Relaxed crystal structures

C2H7N (P21/c), relaxed in r2SCAN+rVV10:
{"group": "P2_1/c", "cell": {"a": 7.963, "b": 7, "c": 5.345, "beta": 99.58}, "sites": [["C", "4e", 0.1883, 0.0757, 0.3194], ["C", "4e", 0.2474, 0.5704, 0.6417], ["H", "4e", 0.0594, 0.1263, 0.2472], ["H", "4e", 0.1645, 0.6961, 0.626], ["H", "4e", 0.1883, 0.0141, 0.5075], ["H", "4e", 0.2345, 0.5096, 0.4505], ["H", "4e", 0.2739, 0.1986, 0.341], ["H", "4e", 0.4374, 0.6974, 0.8928], ["H", "4e", 0.5008, 0.5187, 0.7352], ["N", "4e", 0.4235, 0.6353, 0.7167]]}

Sc2Be3C3 (P63/mmc), relaxed in r2SCAN+rVV10:
{"group": "P6_3/mmc", "cell": {"a": 3.201, "c": 17.144}, "sites": [["Sc", "4e", 0, 0, 0.1445], ["C", "4f", "1/3", "2/3", 0.0719], ["Be", "4f", "1/3", "2/3", 0.9632], ["Be", "2c", "1/3", "2/3", 0.25], ["C", "2d", "1/3", "2/3", 0.75]]}
